Relaxed crystal structures

NaSi2O4(OH)·H2O (Fdd2), relaxed in r2SCAN:
{"group": "Fdd2", "cell": {"a": 15.942, "b": 18.212, "c": 7.116}, "sites": [["Na", "16b", 0.1104, 0.0119, 0], ["H", "16b", 0.0038, 0.38, 0.6067], ["H", "16b", 0.0158, 0.3866, 0.389], ["H", "16b", 0.0888, 0.4255, 0.171], ["Si", "16b", 0.0249, 0.1588, 0.5127], ["Si", "16b", 0.1038, 0.2734, 0.7589], ["O", "16b", 0.0086, 0.4153, 0.5056], ["O", "16b", 0.0147, 0.3139, 0.8097], ["O", "16b", 0.0431, 0.3536, 0.1706], ["O", "16b", 0.0785, 0.0862, 0.4553], ["O", "16b", 0.0919, 0.2246, 0.5683], ["O", "16b", 0.1196, 0.4745, 0.1869]]}

NaLiSiO3 (Pna21), relaxed in r2SCAN:
{"group": "Pna2_1", "cell": {"a": 5.679, "b": 9.93, "c": 4.805}, "sites": [["Na", "4a", 0.3274, 0.1725, 0], ["Li", "4a", 0.3514, -0.1681, 0.0301], ["Si", "4a", 0.1636, 0.0097, 0.5152], ["O", "4a", 0.2934, 0.1525, 0.4815], ["O", "4a", 0.3031, -0.1194, 0.4109], ["O", "4a", 0.0986, -0.0149, 0.8531]]}

Na2BeSi5O12 (I-4), relaxed in r2SCAN:
{"group": "I-4", "cell": {"a": 4.865, "c": 21.888}, "sites": [["Na", "4f", 0, 0.5, 0.9412], ["Be", "2a", 0, 0, 0], ["Si", "4f", 0, 0.5, 0.0804], ["Si", "4e", 0, 0, 0.6663], ["Si", "2d", 0, 0.5, 0.75], ["O", "8g", 0.1176, 0.251, 0.0411], ["O", "8g", 0.2518, 0.6172, 0.1246], ["O", "8g", 0.6115, 0.751, 0.2079]]}

NaLiSi3O7 (C2221), relaxed in r2SCAN:
{"group": "C222_1", "cell": {"a": 25.58, "b": 4.966, "c": 4.72}, "sites": [["Na", "4a", 0.1891, 0, 0], ["Li", "4a", 0.748, 0, 0], ["Si", "4a", 0.3195, 0, 0], ["Si", "4a", 0.606, 0, 0], ["Si", "4a", 0.0366, 0, 0], ["O", "8c", 0.7857, 0.283, 0.1669], ["O", "8c", 0.8592, 0.6323, 0.2466], ["O", "8c", 0.9285, 0.7511, 0.6179], ["O", "4b", 0, 0.8851, 0.25]]}

Na2Si3O7 (Cmc21), relaxed in r2SCAN:
{"group": "Cmc2_1", "cell": {"a": 20.651, "b": 6.519, "c": 4.909}, "sites": [["Na", "8b", 0.2061, 0.15, 0.446], ["Si", "4a", 0, 0.1382, -0.0067], ["Si", "8b", 0.1357, 0.3581, -0.0199], ["O", "4a", 0, 0.0679, 0.3091], ["O", "8b", 0.0632, 0.2725, 0.9278], ["O", "8b", 0.1427, 0.4305, 0.3001], ["O", "8b", 0.1915, 0.197, 0.9194]]}

NaLiSi2O5 (C2221), relaxed in r2SCAN:
{"group": "C222_1", "cell": {"a": 18.363, "b": 4.647, "c": 5.001}, "sites": [["Na", "4a", 0.338, 0, 0], ["Li", "4a", 0.7478, 0, 0], ["Si", "4a", 0.1524, 0, 0], ["Si", "4a", 0.5477, 0, 0], ["O", "8c", 0.8007, 0.1693, 0.2839], ["O", "8c", 0.9035, 0.2463, 0.6345], ["O", "4b", 0, 0.3752, 0.25]]}

NaLiSi3O7 (Pca21), relaxed in r2SCAN:
{"group": "Pca2_1", "cell": {"a": 6.164, "b": 20.419, "c": 4.841}, "sites": [["Na", "4a", 0.4064, 0.0443, 0.446], ["Li", "4a", 0.3964, 0.4613, 0.4468], ["Si", "4a", 0.6024, 0.1219, 0.9833], ["Si", "4a", 0.3898, 0.2623, 0.9823], ["Si", "4a", 0.6072, 0.3971, 0.9434], ["O", "4a", 0.4529, 0.0605, 0.9201], ["O", "4a", 0.6678, 0.1193, 0.3125], ["O", "4a", 0.4943, 0.1921, 0.9151], ["O", "4a", 0.3332, 0.2688, 0.307], ["O", "4a", 0.5519, 0.3204, 0.8958], ["O", "4a", 0.6629, 0.4089, 0.2734], ["O", "4a", 0.4272, 0.4485, 0.8519]]}

NaLiSi3O7 (Cc), relaxed in r2SCAN:
{"group": "Cc", "cell": {"a": 20.11, "b": 6.139, "c": 4.871, "beta": 88.61}, "sites": [["Na", "4a", 0.213, 0.1545, 0.446], ["Li", "4a", 0.7948, 0.1405, 0.4615], ["Si", "4a", 0.1367, 0.3538, 0.9874], ["Si", "4a", -0.0052, 0.1389, 0.9834], ["Si", "4a", 0.8612, 0.3566, 0.9415], ["O", "4a", 0.2024, 0.2178, 0.9219], ["O", "4a", 0.1347, 0.4163, 0.3159], ["O", "4a", 0.0692, 0.2231, 0.919], ["O", "4a", 0.9841, 0.0803, 0.3046], ["O", "4a", 0.9406, 0.3187, 0.9013], ["O", "4a", 0.8446, 0.4189, 0.2664], ["O", "4a", 0.8138, 0.1635, 0.8537]]}

Na2BeSi5O12 (C2), relaxed in r2SCAN:
{"group": "C2", "cell": {"a": 6.898, "b": 7.212, "c": 10.965, "beta": 108}, "sites": [["Na", "4c", 0.8268, 0.74, 0.1387], ["Be", "2a", 0, 0.0248, 0], ["Si", "2b", 0, 0.7696, 0.5], ["Si", "4c", 0.326, 0.0272, 0.6647], ["Si", "4c", 0.8423, 0.2804, 0.1608], ["O", "4c", 1.0016, 0.1502, 0.1244], ["O", "4c", 0.2073, 0.9027, 0.0444], ["O", "4c", 0.3146, 0.1595, 0.7807], ["O", "4c", 0.3353, 0.1466, 0.5415], ["O", "4c", 0.5361, 0.9144, 0.7166], ["O", "4c", 0.1258, 0.8938, 0.6226]]}

Na2BeSi5O12 (C2221), relaxed in r2SCAN:
{"group": "C222_1", "cell": {"a": 6.935, "b": 7.096, "c": 20.87}, "sites": [["Na", "8c", 0.5235, 0.7329, 0.0714], ["Be", "4a", 0.2948, 0, 0], ["Si", "8c", 0.4989, 0.3006, 0.0819], ["Si", "8c", 0.691, 0.0065, 0.1683], ["Si", "4b", 0, 0.1974, 0.25], ["O", "8c", 0.1708, 0.9376, 0.0629], ["O", "8c", 0.4227, 0.1757, 0.0245], ["O", "8c", 0.5539, 0.176, 0.1463], ["O", "8c", 0.8192, 0.9402, 0.1078], ["O", "8c", 0.8211, 0.0661, 0.2293], ["O", "8c", 0.5578, 0.8262, 0.1887]]}
